Relaxed crystal structures

CuSc2TaN4 (P63/mmc), relaxed in r2SCAN:
{"group": "P6_3/mmc", "cell": {"a": 3.316, "c": 22.539}, "sites": [["Cu", "2b", 0, 0, 0.25], ["Sc", "4f", "1/3", "2/3", 0.1411], ["Ta", "2a", 0, 0, 0], ["N", "4e", 0, 0, 0.168], ["N", "4f", "1/3", "2/3", 0.0434]]}

CuSc2TaN4 (P-3m1), relaxed in r2SCAN:
{"group": "P-3m1", "cell": {"a": 3.231, "c": 10.925}, "sites": [["Ta", "1a", 0, 0, 0], ["Cu", "1b", 0, 0, 0.5], ["N", "2d", "1/3", "2/3", 0.0973], ["Sc", "2d", "2/3", "1/3", 0.2631], ["N", "2c", 0, 0, 0.3321]]}

CuSc2TaN4 (P21/m), relaxed in r2SCAN:
{"group": "P2_1/m", "cell": {"a": 5.566, "b": 3.17, "c": 10.836, "beta": 88.85}, "sites": [["Sc", "2e", 0.2456, 0.25, 0.0009], ["N", "2e", 0.0853, 0.75, 0.1162], ["N", "2e", 0.571, 0.25, 0.1203], ["Ta", "2e", 0.4199, 0.75, 0.2484], ["Sc", "2e", 0.9133, 0.25, 0.2462], ["N", "2e", 0.7216, 0.75, 0.3327], ["N", "2e", 0.2567, 0.25, 0.3289], ["Cu", "2e", 0.2408, 0.25, 0.4998]]}

CuSc2TaN4 (Fmm2), relaxed in r2SCAN:
{"group": "Fmm2", "cell": {"a": 6.134, "b": 9.344, "c": 6.141}, "sites": [["Ta", "4a", 0, 0, 0.03], ["Cu", "4a", 0, 0, 0.4981], ["Sc", "8b", 0.25, 0.25, 0.2546], ["N", "8d", 0.2505, 0, 0.2448], ["N", "8c", 0, 0.2192, 0.0015]]}

CuSc2TaN4 (Cm), relaxed in r2SCAN:
{"group": "Cm", "cell": {"a": 10.635, "b": 3.154, "c": 5.565, "beta": 99.9}, "sites": [["Cu", "2a", 0, 0.5, 0], ["N", "2a", 0.1468, 0.5, 0.8639], ["Ta", "2a", 0.255, 0, 0.7631], ["N", "2a", 0.3634, 0.5, 0.6273], ["Sc", "2a", 0.501, 0, 0.5022], ["N", "2a", 0.63, 0.5, 0.428], ["Sc", "2a", 0.7452, 0, 0.2544], ["N", "2a", 0.8535, 0.5, 0.137]]}

CuSc2TaN4 (P21/c), relaxed in r2SCAN:
{"group": "P2_1/c", "cell": {"a": 10.836, "b": 6.427, "c": 5.503, "beta": 90.57}, "sites": [["Sc", "4e", -0.0002, 0.1259, 0.7527], ["N", "4e", 0.1167, 0.1246, 0.0945], ["N", "4e", 0.1194, 0.6155, 0.0762], ["Ta", "4e", 0.2466, 0.1142, 0.4117], ["Sc", "4e", 0.2484, 0.6241, 0.4152], ["N", "4e", 0.3261, 0.1397, 0.7424], ["N", "4e", 0.3348, 0.6105, 0.7635], ["Cu", "4e", 0.4968, 0.1316, 0.7557]]}

CuSc2TaN4 (C2/m), relaxed in r2SCAN:
{"group": "C2/m", "cell": {"a": 11.483, "b": 6.315, "c": 5.39, "beta": 92.37}, "sites": [["Cu", "4i", 0.1162, 0, 0.5669], ["Sc", "2a", 0, 0, 0], ["Sc", "2b", 0, 0.5, 0], ["Sc", "4e", 0.25, 0.25, 0], ["Ta", "4i", 0.346, 0, 0.4254], ["N", "4i", 0.1927, 0, 0.2453], ["N", "4i", 0.3322, 0, 0.7817], ["N", "8j", 0.0843, 0.2633, 0.7659]]}

LiSc2TaN4 (P21/m), relaxed in r2SCAN:
{"group": "P2_1/m", "cell": {"a": 5.488, "b": 3.142, "c": 10.374, "beta": 100.23}, "sites": [["Li", "2e", 0.2454, 0.25, 0.006], ["Sc", "2e", 0.7523, 0.25, 0.4991], ["Sc", "2e", 0.9936, 0.25, 0.241], ["Ta", "2e", 0.516, 0.25, 0.7664], ["N", "2e", 0.1307, 0.25, 0.6244], ["N", "2e", 0.3798, 0.25, 0.3719], ["N", "2e", 0.612, 0.25, 0.1438], ["N", "2e", 0.8542, 0.25, 0.8602]]}

CuSc2TaN4 (P21/c), relaxed in r2SCAN:
{"group": "P2_1/c", "cell": {"a": 21.693, "b": 6.432, "c": 5.506, "beta": 90.7}, "sites": [["N", "4e", -0.0013, 0.1134, 0.7684], ["Ta", "4e", 0.0649, 0.1111, 0.0691], ["Sc", "4e", 0.0636, 0.6234, 0.075], ["N", "4e", 0.1033, 0.1392, 0.4047], ["N", "4e", 0.1084, 0.612, 0.4226], ["Cu", "4e", 0.1888, 0.1332, 0.4163], ["Cu", "4e", 0.1925, 0.6317, 0.4066], ["N", "4e", 0.273, 0.1103, 0.3988], ["N", "4e", 0.2776, 0.6397, 0.4204], ["Ta", "4e", 0.3173, 0.6143, 0.7521], ["Sc", "4e", 0.3162, 0.1241, 0.7477], ["N", "4e", 0.3819, 0.6245, 0.0692], ["N", "4e", 0.3808, 0.116, 0.0869], ["Sc", "4e", 0.4401, 0.1261, 0.4164], ["Sc", "4e", 0.4403, 0.6249, 0.4126], ["N", "4e", 0.4997, 0.1246, 0.7513]]}

CuSc2TaN4 (P21/m), relaxed in r2SCAN:
{"group": "P2_1/m", "cell": {"a": 4.439, "b": 3.19, "c": 12.825, "beta": 92.27}, "sites": [["N", "2e", 0.1783, 0.25, 0.5933], ["Ta", "2e", 0.239, 0.75, 0.6815], ["N", "2e", 0.227, 0.25, 0.8121], ["Sc", "2e", 0.2439, 0.75, 0.9383], ["N", "2e", 0.2573, 0.25, 0.0609], ["Sc", "2e", 0.2673, 0.75, 0.1878], ["N", "2e", 0.3075, 0.25, 0.3013], ["Cu", "2e", 0.2883, 0.25, 0.4539]]}

CuSc2TaN4 (Pbca), relaxed in r2SCAN:
{"group": "Pbca", "cell": {"a": 21.666, "b": 6.429, "c": 5.504}, "sites": [["Sc", "8c", -0.0001, 0.1259, 0.7527], ["N", "8c", 0.0584, 0.1246, 0.0922], ["N", "8c", 0.0597, 0.6156, 0.0738], ["Ta", "8c", 0.1234, 0.1142, 0.4064], ["Sc", "8c", 0.1242, 0.6242, 0.4102], ["N", "8c", 0.163, 0.1398, 0.7354], ["N", "8c", 0.1673, 0.611, 0.7571], ["Cu", "8c", 0.2484, 0.1302, 0.742]]}

CuSc2TaN4 (Pbcn), relaxed in r2SCAN:
{"group": "Pbcn", "cell": {"a": 21.672, "b": 6.426, "c": 5.503}, "sites": [["Sc", "4c", 0, 0.1247, 0.25], ["Sc", "4c", 0, 0.6238, 0.25], ["N", "8d", 0.0587, 0.8743, 0.0914], ["N", "8d", 0.0594, 0.3659, 0.0754], ["Ta", "8d", 0.1234, 0.8651, 0.4057], ["Sc", "8d", 0.1241, 0.3739, 0.4108], ["N", "8d", 0.1632, 0.8896, 0.7353], ["N", "8d", 0.1673, 0.3611, 0.7577], ["Cu", "8d", 0.2485, 0.8802, 0.7425]]}

LiSc2TaN4 (Pbca), relaxed in r2SCAN:
{"group": "Pbca", "cell": {"a": 20.671, "b": 6.33, "c": 5.441}, "sites": [["Sc", "8c", 0.0002, 0.1258, 0.7519], ["N", "8c", 0.0621, 0.1254, 0.0896], ["N", "8c", 0.0626, 0.6174, 0.0766], ["Ta", "8c", 0.131, 0.1168, 0.409], ["Sc", "8c", 0.1285, 0.6255, 0.4141], ["N", "8c", 0.1752, 0.1379, 0.7375], ["N", "8c", 0.1787, 0.6108, 0.7588], ["Li", "8c", 0.2491, 0.3724, 0.5796]]}
